Relaxed crystal structures

DyMgB5O10 (P21/c), relaxed in r2SCAN:
{"group": "P2_1/c", "cell": {"a": 8.519, "b": 7.573, "c": 12.239, "beta": 130.33}, "sites": [["Dy", "4e", 0.0542, 0.1879, 0.2392], ["Mg", "4e", 0.4716, 0.5916, 0.8717], ["B", "4e", 0.0869, 0.6732, 0.6048], ["B", "4e", 0.1538, 0.5997, 0.9945], ["B", "4e", 0.2779, 0.0317, 0.0547], ["B", "4e", 0.3414, 0.576, 0.2576], ["B", "4e", 0.4759, 0.1891, 0.911], ["O", "4e", 0.0252, 0.7289, 0.9796], ["O", "4e", 0.0938, 0.1072, 0.9172], ["O", "4e", 0.1167, 0.5502, 0.8743], ["O", "4e", 0.1948, 0.7093, 0.2308], ["O", "4e", 0.2332, 0.5278, 0.6481], ["O", "4e", 0.3126, 0.5337, 0.1266], ["O", "4e", 0.3118, 0.0898, 0.8027], ["O", "4e", 0.3279, 0.627, 0.5089], ["O", "4e", 0.4211, 0.1497, 0.4265], ["O", "4e", 0.4531, 0.1505, 0.1344]]}

CaB6O10 (P213), relaxed in r2SCAN:
{"group": "P2_13", "cell": {"a": 9.051}, "sites": [["Ca", "4a", 0.6831, 0.6831, 0.6831], ["B", "12b", 0.2038, 0.4339, 0.273], ["B", "12b", 0.2948, 0.4103, 0.0224], ["O", "4a", 0.3189, 0.3189, 0.3189], ["O", "12b", 0.1997, 0.5592, 0.375], ["O", "12b", 0.2321, 0.4922, 0.1287], ["O", "12b", 0.0578, 0.3601, 0.2757]]}

BaAl3O(BO3)3 (P213), relaxed in r2SCAN:
{"group": "P2_13", "cell": {"a": 9.97}, "sites": [["Ba", "4a", 0.6339, 0.6339, 0.6339], ["Al", "12b", 0.2308, 0.468, 0.2824], ["B", "12b", 0.3055, 0.3975, 0.0258], ["O", "4a", 0.3443, 0.3443, 0.3443], ["O", "12b", 0.22, 0.606, 0.3897], ["O", "12b", 0.2509, 0.49, 0.1097], ["O", "12b", 0.0727, 0.3873, 0.2958]]}

Ba2AlB4O9Cl (P42nm), relaxed in r2SCAN:
{"group": "P4_2nm", "cell": {"a": 12.163, "c": 6.785}, "sites": [["Ba", "8d", 0.0178, 0.2847, 0.94], ["Al", "4c", 0.1986, 0.1986, 0.4379], ["B", "4c", 0.3134, 0.3134, 0.1464], ["B", "4c", 0.2658, 0.2658, 0.8105], ["B", "8d", 0.4632, 0.2675, 0.9082], ["O", "4c", 0.2442, 0.2442, 0.0202], ["O", "4c", 0.2957, 0.2957, 0.3527], ["O", "4c", 0.1962, 0.1962, 0.6962], ["O", "8d", 0.4328, 0.292, 0.098], ["O", "8d", 0.3842, 0.2436, 0.7685], ["O", "8d", 0.569, 0.2649, 0.8453], ["Cl", "4b", 0, 0.5, 0.1797]]}

BaAl3O(BO3)3 (P213), relaxed in r2SCAN:
{"group": "P2_13", "cell": {"a": 9.783}, "sites": [["Ba", "4a", 0.5328, 0.5328, 0.5328], ["Al", "12b", 0.2308, 0.4745, 0.2839], ["B", "12b", 0.3072, 0.3855, 0.0194], ["O", "4a", 0.3477, 0.3477, 0.3477], ["O", "12b", 0.239, 0.6164, 0.3882], ["O", "12b", 0.2503, 0.4811, 0.107], ["O", "12b", 0.0648, 0.4022, 0.2929]]}

BaB6O10 (P213), relaxed in r2SCAN:
{"group": "P2_13", "cell": {"a": 9.354}, "sites": [["Ba", "4a", 0.5393, 0.5393, 0.5393], ["B", "12b", 0.2146, 0.4405, 0.2986], ["B", "12b", 0.2944, 0.4234, 0.0393], ["O", "4a", 0.3112, 0.3112, 0.3112], ["O", "12b", 0.2522, 0.546, 0.4047], ["O", "12b", 0.2263, 0.489, 0.152], ["O", "12b", 0.0649, 0.3938, 0.3194]]}

CdB6O10 (P213), relaxed in r2SCAN:
{"group": "P2_13", "cell": {"a": 8.983}, "sites": [["Cd", "4a", 0.6735, 0.6735, 0.6735], ["B", "12b", 0.2049, 0.4368, 0.2695], ["B", "12b", 0.2954, 0.407, 0.0188], ["O", "4a", 0.3201, 0.3201, 0.3201], ["O", "12b", 0.1986, 0.5647, 0.37], ["O", "12b", 0.2338, 0.4921, 0.124], ["O", "12b", 0.0576, 0.3607, 0.2721]]}

Mg6B14O26(SO4) (F23), relaxed in r2SCAN:
{"group": "F23", "cell": {"a": 12.18}, "sites": [["Mg", "24g", 0.0178, 0.25, 0.25], ["B", "24f", 0.2492, 0, 0], ["B", "16e", 0.0794, 0.0794, 0.0794], ["B", "16e", 0.5819, 0.5819, 0.5819], ["S", "4c", 0.25, 0.25, 0.25], ["O", "4a", 0, 0, 0], ["O", "4b", 0.5, 0.5, 0.5], ["O", "48h", 0.0206, 0.0967, 0.1796], ["O", "48h", 0.5972, 0.5241, 0.6831], ["O", "16e", 0.3195, 0.3195, 0.3195]]}

Mg6B14O25(PO4)Cl (F23), relaxed in r2SCAN:
{"group": "F23", "cell": {"a": 12.245}, "sites": [["Mg", "24g", 0.0264, 0.25, 0.25], ["B", "24f", 0.2477, 0, 0], ["B", "16e", 0.0794, 0.0794, 0.0794], ["B", "16e", 0.6026, 0.6026, 0.6026], ["P", "4c", 0.25, 0.25, 0.25], ["O", "4a", 0, 0, 0], ["Cl", "4d", 0.75, 0.75, 0.75], ["O", "48h", 0.0219, 0.0953, 0.18], ["O", "48h", 0.5978, 0.5258, 0.6838], ["O", "16e", 0.3216, 0.3216, 0.3216]]}

Mg6BeB14O26F4 (F23), relaxed in r2SCAN:
{"group": "F23", "cell": {"a": 12.146}, "sites": [["Mg", "24g", 0.0214, 0.25, 0.25], ["B", "24f", 0.2497, 0, 0], ["B", "16e", 0.0796, 0.0796, 0.0796], ["B", "16e", 0.5819, 0.5819, 0.5819], ["Be", "4c", 0.25, 0.25, 0.25], ["O", "4a", 0, 0, 0], ["O", "4b", 0.5, 0.5, 0.5], ["O", "48h", 0.0211, 0.0971, 0.1801], ["O", "48h", 0.5977, 0.5235, 0.6829], ["F", "16e", 0.3207, 0.3207, 0.3207]]}

Mg6B14O26(SO4) (R3), relaxed in r2SCAN:
{"group": "R3", "cell": {"a": 8.6, "c": 21.258}, "sites": [["Mg", "9b", 0.0204, 0.5119, 0], ["Mg", "9b", 0.1818, 0.8159, 0.8429], ["B", "3a", 0, 0, 0.4242], ["B", "3a", 0, 0, 0.9045], ["B", "9b", 0.1655, 0.8297, 0.0893], ["B", "9b", 0.1665, 0.8327, 0.5882], ["B", "9b", 0.2079, 0.102, 0.0332], ["B", "9b", 0.2104, 0.105, 0.5321], ["S", "3a", 0, 0, 0.257], ["O", "3a", 0, 0, 0.0154], ["O", "3a", 0, 0, 0.1874], ["O", "3a", 0, 0, 0.5073], ["O", "9b", 0.0271, 0.7369, 0.5407], ["O", "9b", 0.0286, 0.2932, 0.0427], ["O", "9b", 0.1007, 0.3498, 0.1513], ["O", "9b", 0.1056, 0.7545, 0.6505], ["O", "9b", 0.1332, 0.693, 0.7578], ["O", "9b", 0.1415, 0.4525, 0.2573], ["O", "9b", 0.1593, 0.1583, 0.4068], ["O", "9b", 0.1618, 0.0051, 0.8989], ["O", "9b", 0.1857, 0.0965, 0.2794]]}

Mg6B14O26(SO4) (R3), relaxed in PBEsol:
{"group": "R3", "cell": {"a": 8.61, "c": 21.262}, "sites": [["Mg", "9b", 0.0209, 0.512, 0], ["Mg", "9b", 0.1815, 0.8162, 0.8429], ["B", "3a", 0, 0, 0.4253], ["B", "3a", 0, 0, 0.9066], ["B", "9b", 0.1656, 0.83, 0.0891], ["B", "9b", 0.1664, 0.8328, 0.5881], ["B", "9b", 0.208, 0.1023, 0.0329], ["B", "9b", 0.2106, 0.105, 0.5319], ["S", "3a", 0, 0, 0.2569], ["O", "3a", 0, 0, 0.0141], ["O", "3a", 0, 0, 0.1869], ["O", "3a", 0, 0, 0.5065], ["O", "9b", 0.0272, 0.7368, 0.5404], ["O", "9b", 0.0283, 0.2932, 0.0424], ["O", "9b", 0.1, 0.3496, 0.1512], ["O", "9b", 0.1047, 0.7544, 0.6505], ["O", "9b", 0.134, 0.6927, 0.7576], ["O", "9b", 0.1423, 0.4533, 0.2572], ["O", "9b", 0.1596, 0.1584, 0.4069], ["O", "9b", 0.1624, 0.0055, 0.8993], ["O", "9b", 0.1868, 0.0962, 0.2795]]}
